Relaxed surfaces of Ba2YPd3 (Cmcm)

Miller indices refer to the conventional cell with roughly a = 4.1 Å, b = 36.2 Å, c = 4.5 Å. A slab's termination, or an adsorbate's site, needn't be the most stable one. Unless it was free, the lattice is the bulk crystal's, which may come from another functional.

A (010) slab with PdY beyond the crystal's formula (Ba6Pd10Y4), relaxed in r2SCAN:
20
Lattice="4.1302 0 0 0 4.5618 0 0 0 42.3177" pbc="T T F"
Ba 0 1.14 7.877
Pd 2.065 3.421 9.019
Pd 2.065 1.14 10.585
Y 0 3.421 11.091
Y 2.065 1.14 13.357
Pd 0 3.421 13.857
Pd 0 1.14 15.473
Ba 2.065 3.421 16.559
Ba 0 1.14 19.478
Pd 2.065 3.421 20.243
Pd 2.065 1.14 22.075
Ba 0 3.421 22.84
Ba 2.065 1.14 25.759
Pd 0 3.421 26.845
Pd 0 1.14 28.461
Y 2.065 3.421 28.96
Y 0 1.14 31.227
Pd 2.065 3.421 31.733
Pd 2.065 1.14 33.299
Ba 0 3.421 34.441

A (010) slab with Ba4Pd2 beyond the crystal's formula (Ba12Pd14Y4), relaxed in r2SCAN:
30
Lattice="4.5618 0 0 0 8.2604 0 0 0 37.0079" pbc="T T F"
Ba 1.14 4.172 7.922
Ba 1.14 8.21 7.922
Pd 3.421 6.191 8.793
Pd 1.14 2.061 10.499
Pd 1.14 6.192 10.515
Ba 3.421 0.028 11.297
Ba 3.421 4.094 11.297
Ba 1.14 2.061 14.195
Ba 1.14 6.191 14.175
Pd 3.421 0.002 15.24
Pd 3.421 4.12 15.238
Pd 1.14 4.123 16.873
Pd 1.14 8.257 16.878
Y 3.421 2.06 17.371
Y 3.421 6.192 17.364
Y 1.14 0.003 19.644
Y 1.14 4.135 19.637
Pd 3.421 2.073 20.135
Pd 3.421 6.199 20.129
Pd 1.14 2.075 21.77
Pd 1.14 6.194 21.768
Ba 3.421 0.004 22.833
Ba 3.421 4.135 22.813
Ba 1.14 2.101 25.711
Ba 1.14 6.167 25.711
Pd 3.421 0.004 26.493
Pd 3.421 4.135 26.509
Pd 1.14 0.004 28.215
Ba 3.421 2.024 29.086
Ba 3.421 6.245 29.086

A (010) slab with Ba4 beyond the crystal's formula (Ba12Pd12Y4), relaxed in r2SCAN:
28
Lattice="4.5618 0 0 0 8.2604 0 0 0 37.0079" pbc="T T F"
Ba 1.14 7.398 7.194
Ba 1.14 3.518 7.848
Pd 3.421 5.671 8.485
Pd 1.14 5.954 10.243
Ba 3.421 8.118 10.726
Ba 3.421 4.092 11.312
Ba 1.14 6.233 14.123
Ba 1.14 2.026 14.242
Pd 3.421 4.137 15.202
Pd 3.421 8.257 15.278
Pd 1.14 0.006 16.897
Pd 1.14 4.125 16.851
Y 3.421 6.188 17.35
Y 3.421 2.072 17.385
Y 1.14 4.124 19.623
Y 1.14 0.007 19.658
Pd 3.421 6.189 20.111
Pd 3.421 2.07 20.157
Pd 1.14 6.199 21.73
Pd 1.14 2.058 21.806
Ba 3.421 4.169 22.766
Ba 3.421 8.223 22.885
Ba 1.14 2.103 25.696
Ba 1.14 6.338 26.282
Pd 3.421 0.241 26.764
Pd 1.14 0.524 28.523
Ba 3.421 2.677 29.16
Ba 3.421 7.058 29.814

A (010) slab with Ba2Pd2 beyond the crystal's formula (Ba6Pd8Y2), relaxed in r2SCAN:
16
Lattice="4.1302 0 0 0 4.5618 0 0 0 37.0079" pbc="T T F"
Ba 0 1.14 7.827
Pd 2.065 3.421 8.783
Pd 2.065 1.14 10.459
Ba 0 3.421 11.277
Ba 2.065 1.14 14.168
Pd 0 3.421 15.256
Pd 0 1.14 16.873
Y 2.065 3.421 17.368
Y 0 1.14 19.64
Pd 2.065 3.421 20.135
Pd 2.065 1.14 21.752
Ba 0 3.421 22.84
Ba 2.065 1.14 25.73
Pd 0 3.421 26.549
Pd 0 1.14 28.225
Ba 2.065 3.421 29.181

A (010) slab with Y2 beyond the crystal's formula (Ba12Pd18Y8), relaxed in r2SCAN:
38
Lattice="4.1302 0 0 0 9.1237 0 0 0 42.3177" pbc="T T F"
Ba 0 1.11 7.974
Ba 0 5.735 7.973
Pd 2.065 7.984 9.058
Pd 2.065 1.235 10.571
Pd 2.065 5.61 10.571
Y 0 7.983 11.091
Y 0 3.423 11.164
Y 2.065 1.151 13.362
Y 2.065 5.692 13.362
Pd 0 7.983 13.841
Pd 0 3.421 13.877
Pd 0 1.136 15.474
Pd 0 5.706 15.475
Ba 2.065 3.42 16.584
Ba 2.065 7.984 16.554
Ba 0 1.136 19.482
Ba 0 5.707 19.476
Pd 2.065 3.422 20.241
Pd 2.065 7.982 20.245
Pd 2.065 1.14 22.077
Pd 2.065 5.703 22.073
Ba 0 3.426 22.836
Ba 0 7.979 22.841
Ba 2.065 1.141 25.734
Ba 2.065 5.702 25.764
Pd 0 3.426 26.844
Pd 0 7.979 26.843
Pd 0 1.14 28.441
Pd 0 5.703 28.477
Y 2.065 3.41 28.956
Y 2.065 7.994 28.955
Y 0 1.139 31.154
Y 0 5.702 31.226
Pd 2.065 3.327 31.746
Pd 2.065 8.075 31.747
Pd 2.065 5.701 33.26
Ba 0 3.452 34.344
Ba 0 7.951 34.345
